Relaxed point defects in BiSbIn2S6 (Pmn21)

Each is one defect in a periodic cell, named by the atoms that it adds and removes. Nearby atoms may have rearranged, and its site needn't be the most stable one. Unless it was free, the lattice is the bulk crystal's, which may come from another functional.

One interstitial Bi atom (Bi7In12S36Sb6, charge +4, atomic moments summing to 0.7 μB), relaxed in r2SCAN+rVV10:
61
Lattice="-3.8701 -9.2992 0 -11.6104 0 0 0 0 -13.2372" pbc="T T T"
S -5.816 -3.605 -12.958
S -2.025 -3.56 -13.005
S -9.747 -3.56 -12.944
In -13.627 -8.356 -12.782
In -5.947 -8.262 -12.735
In -9.585 -8.245 -12.703
S -3.878 -6.756 -11.861
S -7.755 -6.742 -11.745
S -11.805 -6.601 -11.717
Bi -11.675 -1.919 -11.189
Bi -3.962 -1.743 -11.227
Bi -7.793 -1.881 -11.125
S -9.747 -0.242 -10.439
S -1.972 -0.192 -10.442
S -5.897 -0.136 -10.394
S -12.292 -5.244 -10.261
Bi -3.336 -4.855 -10.257
S -9.52 -5.668 -9.173
S -5.851 -5.655 -9.111
Sb -11.4 -7.147 -8.365
Sb -7.753 -7.151 -8.234
Sb -3.99 -7.198 -8.154
S -11.678 -2.609 -8.191
S -3.831 -2.584 -8.17
S -7.737 -2.517 -8.208
In -9.667 -3.95 -7.258
In -5.856 -3.947 -7.187
In -1.917 -3.905 -6.966
S -13.555 -8.714 -6.824
S -5.661 -8.67 -6.828
S -9.74 -8.603 -6.822
S -11.677 -5.672 -6.367
S -7.723 -5.694 -6.189
S -3.799 -5.626 -6.235
In -11.541 -1.113 -5.976
In -7.817 -1.136 -5.992
In -3.942 -1.104 -5.977
S -9.696 -2.615 -5.106
S -5.852 -2.504 -5.115
S -1.968 -2.379 -5.018
Bi -13.538 -7.39 -4.447
Bi -9.727 -7.273 -4.368
Bi -5.762 -7.294 -4.375
S -11.59 -9.045 -3.767
S -7.759 -8.931 -3.819
S -3.857 -9.024 -3.721
S -3.928 -3.848 -2.779
S -7.811 -3.912 -2.665
S -11.651 -3.835 -2.747
Sb -1.996 -2.317 -2.011
Sb -5.88 -2.373 -1.938
Sb -9.723 -2.339 -1.938
S -13.574 -6.794 -1.587
S -5.891 -6.777 -1.596
S -9.785 -6.74 -1.507
In -3.93 -5.353 -0.77
In -11.716 -5.251 -0.669
In -7.806 -5.3 -0.537
S -3.927 -0.611 -0.375
S -11.719 -0.582 -0.282
S -7.728 -0.502 -0.204

One interstitial Bi atom (Bi7In12S36Sb6, charge +2, atomic moments summing to 0.6 μB), loosely relaxed in r2SCAN+rVV10:
61
Lattice="-3.8701 -9.2992 0 -11.6104 0 0 0 0 -13.2372" pbc="T T T"
S -9.683 -3.895 -13
S -5.802 -3.85 -12.978
S -1.928 -3.874 -13.025
In -13.486 -8.512 -12.74
In -9.684 -8.521 -12.671
In -5.828 -8.507 -12.737
S -3.847 -7.005 -11.8
S -11.606 -7.057 -11.736
S -7.731 -7.07 -11.737
Bi -11.617 -2.37 -11.44
Bi -3.924 -2.275 -11.257
Bi -7.674 -2.324 -11.192
S -9.689 -0.616 -10.575
S -1.909 -0.612 -10.573
S -5.809 -0.605 -10.487
S -6.209 -4.852 -9.547
S -13.139 -4.845 -9.477
S -9.678 -5.19 -9.314
Sb -3.864 -5.926 -9.219
Bi -3.834 -8.894 -8.74
Sb -11.589 -6.689 -8.554
Sb -7.751 -6.687 -8.613
S -3.841 -2.226 -8.191
S -7.796 -2.219 -8.133
S -11.561 -2.244 -7.959
In -1.999 -3.7 -7.151
In -5.81 -3.609 -7.219
In -9.587 -3.739 -7.122
S -9.682 -8.358 -6.962
S -13.557 -8.453 -6.859
S -5.774 -8.51 -6.876
S -3.917 -5.377 -6.61
S -7.675 -5.462 -6.385
S -11.62 -5.413 -6.358
In -3.912 -0.815 -6.061
In -7.744 -0.803 -6.028
In -11.627 -1.091 -5.622
S -5.83 -2.23 -5.075
S -9.574 -2.377 -4.963
S -2.074 -2.368 -4.988
Bi -5.772 -7.086 -4.561
Bi -9.664 -7.039 -4.629
Bi -13.581 -7.06 -4.525
S -11.628 -8.683 -3.895
S -7.716 -8.713 -3.913
S -3.861 -8.755 -3.734
S -11.608 -4.167 -2.742
S -7.717 -4.161 -2.695
S -3.897 -4.124 -2.733
Sb -9.659 -2.614 -1.99
Sb -1.941 -2.6 -2.008
Sb -5.828 -2.55 -1.938
S -9.684 -7.076 -1.579
S -13.553 -7.015 -1.598
S -5.828 -7.022 -1.595
In -3.889 -5.621 -0.673
In -11.592 -5.656 -0.614
In -7.778 -5.674 -0.606
S -11.6 -0.877 -0.358
S -7.737 -0.96 -0.296
S -3.864 -0.927 -0.317

One interstitial Sb atom (Bi6In12S36Sb7, charge +5), loosely relaxed in r2SCAN+rVV10:
61
Lattice="-3.8701 -9.2992 0 -11.6104 0 0 0 0 -13.2372" pbc="T T T"
In -13.558 -8.751 -13.078
S -9.728 -3.804 -13.095
S -5.772 -3.833 -13.069
In -9.465 -8.677 -12.912
In -5.985 -8.666 -12.916
S -1.962 -3.781 -12.732
S -7.731 -7.07 -11.783
S -11.536 -6.861 -11.751
S -3.857 -6.896 -11.759
Sb -13.511 -5.683 -11.381
Bi -7.738 -2.072 -11.074
Bi -11.557 -2.019 -11.086
Bi -3.89 -2.066 -10.982
S -9.623 -0.275 -10.612
S -1.915 -0.361 -10.515
S -5.849 -0.343 -10.515
S -9.683 -5.259 -9.307
S -5.801 -5.275 -9.311
S -13.575 -5.305 -9.099
Sb -7.748 -6.732 -8.585
Sb -4.087 -6.977 -8.307
Sb -11.423 -6.937 -8.325
S -7.732 -2.278 -8.185
S -11.612 -2.31 -8.111
S -3.825 -2.318 -8.093
In -5.847 -3.77 -7.217
In -9.626 -3.748 -7.225
In -1.895 -3.687 -7.061
S -13.516 -8.418 -6.888
S -9.764 -8.395 -6.887
S -5.752 -8.444 -6.885
S -7.737 -5.502 -6.357
S -11.629 -5.455 -6.317
S -3.843 -5.462 -6.33
In -4.031 -0.82 -6.062
In -7.777 -0.879 -5.986
In -11.484 -0.785 -6.038
S -9.688 -2.355 -5.096
S -5.848 -2.341 -5.111
S -1.96 -2.169 -5.062
Bi -13.54 -7.137 -4.536
Bi -9.696 -7.099 -4.487
Bi -5.797 -7.106 -4.531
S -7.748 -8.791 -3.914
S -11.613 -8.792 -3.808
S -3.862 -8.792 -3.816
S -11.61 -4.154 -2.938
S -3.864 -4.169 -2.926
S -7.753 -4.164 -2.786
Sb -1.938 -2.561 -2.616
Sb -9.65 -2.585 -2.135
Sb -5.842 -2.594 -2.104
S -9.578 -7.032 -1.593
S -5.899 -7.026 -1.602
S -13.539 -6.862 -1.499
In -11.417 -5.557 -0.804
In -4.057 -5.562 -0.795
In -7.738 -5.482 -0.495
S -7.653 -0.896 -0.356
S -3.844 -1.096 -0.322
S -11.694 -0.89 -0.335

One interstitial Sb atom (Bi6In12S36Sb7, charge +3), loosely relaxed in r2SCAN+rVV10:
61
Lattice="-3.8701 -9.2992 0 -11.6104 0 0 0 0 -13.2372" pbc="T T T"
S -5.751 -3.646 -12.988
S -1.997 -3.604 -12.995
S -9.695 -3.564 -12.941
In -13.392 -8.324 -12.781
In -5.927 -8.231 -12.813
In -9.697 -8.115 -12.704
S -3.838 -6.782 -11.926
S -11.653 -6.729 -11.787
S -7.72 -6.709 -11.797
Bi -11.63 -1.895 -11.224
Bi -7.733 -1.946 -11.188
Bi -3.897 -1.599 -11.237
Sb -3.842 -4.739 -10.632
S -9.667 -0.279 -10.488
S -1.887 -0.11 -10.478
S -5.898 -0.122 -10.424
S -9.668 -5.585 -9.258
S -5.732 -5.554 -9.221
S -13.567 -5.536 -9.217
Sb -11.471 -7.162 -8.39
Sb -7.887 -7.179 -8.335
S -11.589 -2.484 -8.229
S -7.72 -2.486 -8.222
S -3.842 -2.477 -8.22
Sb -3.878 -7.289 -8.138
In -9.673 -3.937 -7.288
In -5.792 -3.903 -7.245
In -1.894 -3.893 -7.24
S -13.559 -8.689 -6.87
S -5.766 -8.677 -6.888
S -9.655 -8.601 -6.934
S -11.621 -5.689 -6.36
S -7.697 -5.672 -6.349
S -3.856 -5.667 -6.252
In -7.793 -1.179 -6
In -11.594 -1.139 -5.995
In -3.877 -1.141 -5.987
S -9.697 -2.603 -5.122
S -5.823 -2.523 -5.129
S -1.943 -2.531 -5.114
Bi -13.539 -7.318 -4.524
Bi -9.675 -7.261 -4.463
Bi -5.79 -7.314 -4.537
S -11.575 -8.998 -3.879
S -7.754 -8.977 -3.86
S -3.857 -8.995 -3.819
S -3.861 -3.847 -2.806
S -11.624 -3.852 -2.673
S -7.762 -3.853 -2.682
Sb -1.955 -2.331 -1.969
Sb -9.684 -2.314 -1.903
Sb -5.815 -2.337 -1.936
S -13.508 -6.848 -1.662
S -5.869 -6.79 -1.692
S -9.713 -6.748 -1.656
In -3.871 -5.443 -0.896
In -11.648 -5.331 -0.616
In -7.771 -5.332 -0.63
S -3.939 -0.531 -0.402
S -7.653 -0.674 -0.308
S -11.628 -0.527 -0.284

One interstitial Sb atom (Bi6In12S36Sb7, charge +4, atomic moments summing to 0.6 μB), relaxed in r2SCAN+rVV10:
61
Lattice="-3.8701 -9.2992 0 -11.6104 0 0 0 0 -13.2372" pbc="T T T"
S -1.921 -3.507 -13.174
S -9.728 -3.61 -13.064
S -5.773 -3.633 -13.048
In -13.522 -8.367 -12.889
In -5.967 -8.41 -12.853
In -9.506 -8.433 -12.84
S -7.751 -6.86 -11.781
S -11.691 -6.6 -11.814
S -3.713 -6.567 -11.785
Sb -13.491 -5.117 -11.205
Bi -3.873 -1.92 -11.152
Bi -11.569 -1.837 -11.233
Bi -7.747 -1.938 -11.145
S -5.815 -0.262 -10.471
S -9.642 -0.189 -10.507
S -1.926 -0.21 -10.504
S -9.695 -5.478 -9.267
S -5.807 -5.492 -9.279
S -13.555 -5.746 -8.881
Sb -7.752 -6.934 -8.536
Sb -11.383 -7.203 -8.259
Sb -4.14 -7.224 -8.261
S -11.615 -2.504 -8.197
S -7.723 -2.459 -8.248
S -3.819 -2.529 -8.179
In -9.628 -3.905 -7.262
In -5.832 -3.936 -7.257
In -1.887 -3.892 -7.184
S -13.532 -8.66 -6.898
S -5.808 -8.672 -6.859
S -9.686 -8.64 -6.853
S -7.742 -5.669 -6.342
S -3.924 -5.701 -6.268
S -11.565 -5.696 -6.247
In -11.531 -1.038 -6.051
In -7.768 -1.072 -6.032
In -3.968 -1.091 -6.047
S -5.857 -2.524 -5.153
S -9.67 -2.52 -5.144
S -1.947 -2.426 -5.124
Bi -13.542 -7.329 -4.562
Bi -9.684 -7.314 -4.468
Bi -5.804 -7.315 -4.504
S -11.614 -8.994 -3.806
S -7.74 -9.03 -3.847
S -3.87 -9 -3.818
S -11.566 -3.959 -2.92
S -3.917 -3.962 -2.901
S -7.76 -3.979 -2.726
Sb -1.942 -2.416 -2.502
Sb -9.662 -2.398 -2.066
Sb -5.85 -2.396 -2.055
S -9.627 -6.859 -1.59
S -13.551 -6.787 -1.645
S -5.866 -6.836 -1.592
In -11.538 -5.397 -0.857
In -3.95 -5.388 -0.823
In -7.749 -5.327 -0.529
S -3.864 -0.794 -0.367
S -11.635 -0.552 -0.33
S -7.689 -0.621 -0.299

One interstitial In atom (Bi6In13S36Sb6, charge +3), loosely relaxed in r2SCAN+rVV10:
61
Lattice="-3.8701 -9.2992 0 -11.6104 0 0 0 0 -13.2372" pbc="T T T"
S -9.73 -3.79 -13.068
S -5.774 -3.811 -13.059
In -13.542 -8.565 -12.908
S -1.95 -3.707 -12.918
In -9.557 -8.541 -12.828
In -5.909 -8.533 -12.838
S -7.733 -7.004 -11.779
S -11.597 -6.942 -11.827
S -3.844 -6.941 -11.814
In -13.524 -5.533 -11.361
Bi -11.591 -2.039 -11.226
Bi -7.736 -2.081 -11.129
Bi -3.872 -2.075 -11.143
S -9.647 -0.362 -10.544
S -5.829 -0.384 -10.503
S -1.927 -0.388 -10.522
S -9.693 -5.277 -9.309
S -5.783 -5.295 -9.301
S -13.554 -5.371 -9.004
Sb -7.743 -6.774 -8.595
Sb -4.016 -6.973 -8.314
Sb -11.472 -6.933 -8.342
S -7.72 -2.318 -8.199
S -11.619 -2.333 -8.133
S -3.812 -2.345 -8.124
In -5.816 -3.771 -7.218
In -9.639 -3.748 -7.226
In -1.895 -3.711 -7.084
S -13.518 -8.464 -6.899
S -9.719 -8.463 -6.906
S -5.775 -8.504 -6.901
S -7.737 -5.525 -6.38
S -11.588 -5.5 -6.286
S -3.884 -5.516 -6.284
In -3.986 -0.865 -6.06
In -7.751 -0.905 -6.015
In -11.515 -0.833 -6.044
S -9.677 -2.355 -5.096
S -5.836 -2.364 -5.104
S -1.951 -2.237 -5.038
Bi -5.81 -7.174 -4.554
Bi -13.531 -7.172 -4.526
Bi -9.675 -7.164 -4.521
S -7.746 -8.859 -3.873
S -11.606 -8.839 -3.818
S -3.856 -8.831 -3.819
S -11.596 -4.107 -2.884
S -3.892 -4.131 -2.879
S -7.754 -4.092 -2.754
Sb -1.951 -2.563 -2.495
Sb -9.655 -2.515 -2.049
Sb -5.844 -2.523 -2.031
S -9.62 -6.99 -1.613
S -5.889 -6.984 -1.625
S -13.549 -6.885 -1.598
In -11.505 -5.553 -0.768
In -3.994 -5.563 -0.759
In -7.753 -5.491 -0.552
S -7.694 -0.869 -0.354
S -11.636 -0.819 -0.364
S -3.872 -0.927 -0.336

One interstitial In atom (Bi6In13S36Sb6, charge +1), relaxed in r2SCAN+rVV10:
61
Lattice="-3.8701 -9.2992 0 -11.6104 0 0 0 0 -13.2372" pbc="T T T"
S -9.682 -3.586 -12.95
S -5.767 -3.611 -12.995
S -1.998 -3.577 -13.005
In -13.465 -8.281 -12.76
In -5.863 -8.237 -12.79
In -9.7 -8.134 -12.697
S -3.851 -6.81 -11.932
S -11.657 -6.722 -11.785
S -7.709 -6.739 -11.789
Bi -3.91 -1.664 -11.276
Bi -11.639 -1.932 -11.233
Bi -7.729 -1.93 -11.19
In -3.824 -4.575 -10.671
S -9.689 -0.3 -10.492
S -1.864 -0.167 -10.472
S -5.923 -0.13 -10.412
S -13.513 -5.567 -9.164
S -5.807 -5.568 -9.171
S -9.66 -5.538 -9.245
Sb -11.518 -7.105 -8.412
Sb -7.794 -7.097 -8.383
Sb -3.875 -7.191 -8.223
S -11.584 -2.494 -8.235
S -7.721 -2.499 -8.22
S -3.844 -2.461 -8.186
In -9.667 -3.928 -7.257
In -5.788 -3.905 -7.241
In -1.894 -3.902 -7.242
S -13.558 -8.695 -6.88
S -9.685 -8.662 -6.877
S -5.772 -8.683 -6.89
S -11.582 -5.699 -6.306
S -7.734 -5.696 -6.301
S -3.858 -5.668 -6.242
In -11.596 -1.12 -6.02
In -7.748 -1.121 -6.019
In -3.884 -1.129 -5.994
S -9.676 -2.56 -5.126
S -5.832 -2.548 -5.117
S -1.926 -2.54 -5.121
Bi -5.801 -7.329 -4.551
Bi -13.527 -7.332 -4.539
Bi -9.684 -7.307 -4.526
S -11.6 -9.012 -3.828
S -7.739 -8.999 -3.846
S -3.854 -8.998 -3.822
S -3.87 -3.848 -2.776
S -11.616 -3.86 -2.683
S -7.763 -3.88 -2.689
Sb -1.952 -2.305 -1.961
Sb -9.685 -2.335 -1.918
Sb -5.818 -2.333 -1.948
S -13.514 -6.832 -1.674
S -5.866 -6.793 -1.688
S -9.714 -6.761 -1.636
In -3.879 -5.441 -0.842
In -11.643 -5.34 -0.628
In -7.772 -5.35 -0.627
S -3.912 -0.51 -0.472
S -11.621 -0.626 -0.328
S -7.694 -0.65 -0.305

One interstitial In atom (Bi6In13S36Sb6, charge +2, atomic moments summing to 0.7 μB), loosely relaxed in r2SCAN+rVV10:
61
Lattice="-3.8701 -9.2992 0 -11.6104 0 0 0 0 -13.2372" pbc="T T T"
S -5.763 -3.651 -12.976
S -1.988 -3.621 -12.975
S -9.687 -3.578 -12.942
In -13.444 -8.299 -12.759
In -5.88 -8.227 -12.787
In -9.704 -8.13 -12.695
S -3.845 -6.794 -11.945
S -11.657 -6.731 -11.782
S -7.719 -6.735 -11.785
Bi -7.737 -1.952 -11.192
Bi -11.627 -1.925 -11.221
Bi -3.892 -1.647 -11.23
In -3.837 -4.64 -10.687
S -9.676 -0.291 -10.484
S -1.878 -0.149 -10.467
S -5.896 -0.153 -10.426
S -9.67 -5.529 -9.259
S -13.552 -5.526 -9.179
S -5.776 -5.521 -9.198
Sb -11.509 -7.098 -8.407
Sb -7.823 -7.095 -8.393
Sb -3.872 -7.188 -8.212
S -11.59 -2.489 -8.231
S -7.713 -2.485 -8.224
S -3.841 -2.498 -8.218
In -9.661 -3.914 -7.268
In -5.794 -3.906 -7.232
In -1.889 -3.899 -7.224
S -13.56 -8.684 -6.889
S -5.781 -8.681 -6.898
S -9.664 -8.626 -6.926
S -11.596 -5.682 -6.326
S -7.722 -5.679 -6.329
S -3.865 -5.673 -6.236
In -11.596 -1.114 -6.017
In -7.766 -1.127 -6.025
In -3.872 -1.115 -6.011
S -9.684 -2.564 -5.125
S -5.821 -2.519 -5.131
S -1.938 -2.526 -5.117
Bi -5.805 -7.336 -4.553
Bi -13.533 -7.332 -4.54
Bi -9.671 -7.304 -4.514
S -11.583 -9.009 -3.854
S -7.751 -9.004 -3.841
S -3.859 -8.997 -3.821
S -3.868 -3.854 -2.782
S -11.625 -3.853 -2.672
S -7.759 -3.867 -2.679
Sb -9.687 -2.32 -1.903
Sb -5.819 -2.346 -1.931
Sb -1.954 -2.328 -1.936
S -13.498 -6.852 -1.671
S -5.888 -6.808 -1.692
S -9.712 -6.764 -1.641
In -3.881 -5.478 -0.89
In -11.638 -5.348 -0.626
In -7.778 -5.347 -0.622
S -3.915 -0.544 -0.398
S -7.679 -0.663 -0.303
S -11.626 -0.597 -0.308

S in place of one Bi atom (Bi5In12S37Sb6, charge +1), relaxed in r2SCAN+rVV10:
60
Lattice="-3.8701 -9.2992 0 -11.6104 0 0 0 0 -13.2372" pbc="T T T"
S -5.801 -3.803 -13.019
S -1.926 -3.8 -13.029
S -9.675 -3.69 -12.939
In -5.741 -8.293 -12.654
In -13.536 -8.436 -12.624
In -9.729 -8.266 -12.65
S -3.839 -6.965 -11.658
S -11.63 -6.93 -11.666
S -7.732 -6.926 -11.723
S -3.867 -1.547 -11.43
Bi -11.625 -2.275 -11.306
Bi -7.708 -2.274 -11.313
S -9.667 -0.597 -10.521
S -5.5 -0.584 -10.544
S -2.232 -0.58 -10.548
S -13.548 -5.258 -9.297
S -5.808 -5.256 -9.299
S -9.674 -5.225 -9.312
Sb -11.615 -6.773 -8.495
Sb -7.728 -6.777 -8.499
Sb -3.862 -6.792 -8.491
S -11.627 -2.312 -8.205
S -7.7 -2.315 -8.202
S -3.854 -2.337 -8.158
In -9.665 -3.707 -7.241
In -5.782 -3.73 -7.22
In -1.938 -3.734 -7.218
S -13.537 -8.481 -6.903
S -9.678 -8.516 -6.89
S -5.825 -8.508 -6.911
S -11.598 -5.491 -6.334
S -7.749 -5.491 -6.339
S -3.874 -5.519 -6.322
In -3.887 -0.956 -6.014
In -11.623 -0.902 -6.048
In -7.741 -0.909 -6.032
S -5.838 -2.383 -5.056
S -1.928 -2.372 -5.063
S -9.693 -2.344 -5.099
Bi -13.548 -7.185 -4.577
Bi -9.678 -7.2 -4.592
Bi -5.814 -7.204 -4.597
S -7.746 -8.864 -3.819
S -11.611 -8.846 -3.825
S -3.868 -8.844 -3.846
S -3.864 -4.151 -2.735
S -11.568 -4.059 -2.714
S -7.784 -4.038 -2.718
Sb -5.81 -2.575 -2.024
Sb -1.928 -2.577 -2.048
Sb -9.686 -2.457 -1.978
S -5.804 -6.964 -1.573
S -13.574 -7.007 -1.534
S -9.685 -6.885 -1.546
In -11.694 -5.564 -0.588
In -7.691 -5.532 -0.601
In -3.861 -5.548 -0.548
S -11.669 -0.807 -0.275
S -7.657 -0.796 -0.277
S -3.867 -0.839 -0.168

S in place of one Sb atom (Bi6In12S37Sb5, charge +1), loosely relaxed in r2SCAN+rVV10:
60
Lattice="-3.8701 -9.2992 0 -11.6104 0 0 0 0 -13.2372" pbc="T T T"
S -9.666 -3.717 -12.997
S -5.797 -3.73 -13.002
S -1.96 -3.73 -12.997
In -13.533 -8.311 -12.678
In -5.8 -8.316 -12.671
In -9.663 -8.286 -12.634
S -3.861 -6.878 -11.791
S -7.707 -6.829 -11.752
S -11.621 -6.828 -11.742
Bi -11.604 -2.043 -11.273
Bi -7.75 -2.029 -11.266
Bi -3.856 -2.031 -11.236
S -9.681 -0.392 -10.488
S -5.807 -0.379 -10.464
S -1.922 -0.393 -10.477
S -13.833 -5.421 -9.251
S -9.671 -5.471 -9.228
S -5.527 -5.427 -9.244
Sb -11.554 -7.053 -8.352
S -3.872 -6.348 -8.359
Sb -7.771 -7.059 -8.333
S -11.572 -2.429 -8.266
S -7.762 -2.408 -8.251
S -3.856 -2.367 -8.212
In -9.67 -3.868 -7.26
In -5.837 -3.705 -7.275
In -1.879 -3.734 -7.284
S -9.675 -8.421 -6.96
S -13.526 -8.6 -6.897
S -5.841 -8.594 -6.888
S -3.871 -5.565 -6.415
S -11.678 -5.573 -6.338
S -7.663 -5.551 -6.333
In -11.615 -0.993 -6.09
In -7.842 -1.008 -6.044
In -3.809 -0.992 -6.026
S -5.827 -2.35 -5.154
S -9.718 -2.486 -5.143
S -1.929 -2.464 -5.122
Bi -13.549 -7.292 -4.531
Bi -5.809 -7.284 -4.521
Bi -9.684 -7.164 -4.443
S -3.873 -8.975 -3.85
S -11.575 -8.898 -3.846
S -7.782 -8.89 -3.837
S -11.616 -3.988 -2.699
S -7.741 -3.993 -2.728
S -3.879 -4.007 -2.731
Sb -5.81 -2.452 -1.927
Sb -9.68 -2.443 -1.932
Sb -1.945 -2.443 -1.922
S -13.546 -6.92 -1.627
S -9.688 -6.892 -1.598
S -5.837 -6.932 -1.629
In -3.892 -5.526 -0.664
In -11.638 -5.481 -0.621
In -7.733 -5.476 -0.635
S -11.609 -0.753 -0.348
S -7.717 -0.716 -0.328
S -3.881 -0.727 -0.309

S in place of one In atom (Bi6In11S37Sb6, charge +3), loosely relaxed in r2SCAN+rVV10:
60
Lattice="-3.8701 -9.2992 0 -11.6104 0 0 0 0 -13.2372" pbc="T T T"
S -9.686 -3.766 -13.079
S -5.839 -3.817 -12.939
In -5.825 -8.383 -12.699
In -9.724 -8.304 -12.681
In -13.425 -8.251 -12.603
S -1.919 -4.024 -12.599
S -7.749 -6.97 -11.794
S -3.875 -7.013 -11.768
S -11.541 -6.835 -11.729
Bi -7.739 -2.153 -11.231
Bi -11.626 -2.155 -11.027
Bi -3.864 -2.218 -10.878
S -5.799 -0.465 -10.559
S -1.945 -0.464 -10.459
S -9.684 -0.442 -10.535
S -5.809 -5.285 -9.425
S -13.551 -5.259 -9.329
S -9.662 -5.229 -9.323
Sb -7.733 -6.804 -8.609
Sb -11.573 -6.796 -8.515
Sb -3.898 -6.832 -8.549
S -11.604 -2.372 -8.169
S -7.704 -2.344 -8.173
S -3.892 -2.307 -8.211
In -5.765 -3.773 -7.345
In -1.998 -3.74 -7.31
In -9.634 -3.786 -7.199
S -9.744 -8.471 -7.022
S -5.746 -8.497 -7.026
S -13.551 -8.408 -6.955
S -7.682 -5.505 -6.401
S -3.908 -5.487 -6.37
S -11.61 -5.472 -6.313
In -11.576 -0.785 -6.16
In -7.789 -0.799 -6.161
S -3.874 -1.111 -5.607
S -9.709 -2.313 -5.151
S -5.558 -2.294 -5.08
S -2.197 -2.291 -5.08
Bi -9.712 -7.2 -4.788
Bi -5.776 -7.221 -4.775
Bi -13.553 -7.188 -4.552
S -7.736 -9.096 -3.917
S -3.878 -8.864 -3.903
S -11.595 -8.849 -3.912
S -7.71 -3.937 -2.775
S -11.841 -3.777 -2.676
S -3.727 -3.878 -2.539
Sb -9.666 -2.414 -1.988
Sb -5.814 -2.436 -1.786
S -9.65 -6.971 -1.659
S -5.856 -6.957 -1.652
S -13.545 -6.95 -1.574
Sb -1.963 -2.57 -1.235
In -11.555 -5.539 -0.704
In -7.754 -5.51 -0.674
In -3.944 -5.614 -0.632
S -11.821 -0.95 -0.4
S -3.674 -0.946 -0.4
S -7.739 -0.798 -0.319

S in place of one In atom (Bi6In11S37Sb6, charge +1), loosely relaxed in r2SCAN+rVV10:
60
Lattice="-3.8701 -9.2992 0 -11.6104 0 0 0 0 -13.2372" pbc="T T T"
S -9.665 -3.716 -12.987
S -5.883 -3.71 -12.948
S -1.868 -3.746 -12.916
In -5.854 -8.582 -12.665
In -9.677 -8.416 -12.7
In -13.466 -8.521 -12.611
S -3.891 -6.878 -11.914
S -11.613 -6.952 -11.721
S -7.687 -6.999 -11.748
Bi -3.876 -2.175 -11.199
Bi -11.603 -2.125 -11.198
Bi -7.713 -2.089 -11.194
S -5.777 -0.452 -10.487
S -1.929 -0.488 -10.429
S -9.687 -0.418 -10.387
S -9.67 -5.219 -9.353
S -13.551 -5.254 -9.332
S -5.807 -5.243 -9.333
Sb -11.595 -6.779 -8.557
Sb -7.739 -6.773 -8.569
Sb -3.868 -6.797 -8.511
S -11.573 -2.308 -8.179
S -7.745 -2.284 -8.175
S -3.868 -2.324 -8.191
In -5.828 -3.701 -7.259
In -1.907 -3.703 -7.257
In -9.656 -3.733 -7.236
S -5.819 -8.465 -6.951
S -13.543 -8.459 -6.947
S -9.671 -8.475 -6.845
S -11.606 -5.487 -6.38
S -7.738 -5.491 -6.382
S -3.872 -5.501 -6.383
In -11.625 -0.908 -6.023
In -7.723 -0.876 -5.995
In -3.903 -0.9 -6.005
S -5.834 -2.364 -5.096
S -9.672 -2.346 -5.093
S -1.952 -2.344 -5.119
Bi -13.562 -7.111 -4.703
Bi -5.796 -7.121 -4.706
Bi -9.682 -7.144 -4.506
S -3.866 -8.78 -3.908
S -11.662 -8.755 -3.798
S -7.698 -8.764 -3.808
S -3.876 -4.084 -2.802
S -11.639 -4.163 -2.695
S -7.719 -4.171 -2.709
Sb -9.681 -2.57 -2.059
Sb -5.754 -2.631 -2
Sb -2.009 -2.613 -1.93
S -5.556 -6.961 -1.49
S -13.813 -6.948 -1.48
S -9.677 -6.89 -1.508
S -3.882 -6.026 -0.602
In -11.585 -5.407 -0.44
In -7.755 -5.421 -0.441
S -3.872 -0.853 -0.32
S -11.561 -0.787 -0.27
S -7.773 -0.779 -0.306

Bi in place of one S atom (Bi7In12S35Sb6, charge -1), loosely relaxed in r2SCAN+rVV10:
60
Lattice="-3.8701 -9.2992 0 -11.6104 0 0 0 0 -13.2372" pbc="T T T"
S -1.933 -3.765 -12.958
S -5.797 -3.745 -12.962
S -9.676 -3.768 -12.942
In -13.526 -8.382 -12.662
In -9.665 -8.382 -12.694
In -5.803 -8.38 -12.663
S -11.592 -6.945 -11.725
S -7.736 -6.938 -11.728
S -3.857 -6.944 -11.728
Bi -3.858 -2.104 -11.173
Bi -11.604 -2.122 -11.144
Bi -7.728 -2.109 -11.148
S -9.668 -0.442 -10.457
S -5.795 -0.431 -10.484
S -1.927 -0.436 -10.46
S -9.679 -5.226 -9.42
S -13.564 -5.287 -9.344
S -5.794 -5.269 -9.35
Sb -7.738 -6.807 -8.571
Sb -11.602 -6.817 -8.55
Sb -3.88 -6.833 -8.52
S -3.86 -2.367 -8.222
S -11.618 -2.335 -8.198
S -7.697 -2.331 -8.237
In -9.648 -3.779 -7.308
In -5.8 -3.783 -7.232
In -1.931 -3.807 -7.246
S -9.676 -8.498 -6.939
S -5.869 -8.452 -6.938
S -13.487 -8.422 -6.944
S -11.554 -5.484 -6.434
S -7.774 -5.49 -6.441
S -3.889 -5.534 -6.371
In -11.623 -0.951 -6.058
In -7.765 -0.907 -6.067
In -3.874 -0.92 -6.07
S -9.623 -2.446 -5.177
S -2.022 -2.457 -5.143
S -5.827 -2.363 -5.135
Bi -9.67 -7.211 -4.594
Bi -5.853 -7.178 -4.546
Bi -13.506 -7.148 -4.542
S -11.579 -8.85 -3.851
S -7.775 -8.874 -3.847
Bi -3.86 -9.069 -3.471
S -3.891 -4.064 -2.691
S -11.603 -4.025 -2.697
S -7.734 -4.026 -2.677
Sb -9.666 -2.489 -1.895
Sb -5.814 -2.478 -1.925
Sb -1.952 -2.515 -1.939
S -9.68 -6.923 -1.58
S -13.524 -6.899 -1.541
S -5.846 -6.905 -1.541
In -11.598 -5.516 -0.571
In -7.761 -5.512 -0.57
In -3.879 -5.525 -0.573
S -11.598 -0.828 -0.26
S -7.737 -0.81 -0.299
S -3.857 -0.797 -0.299
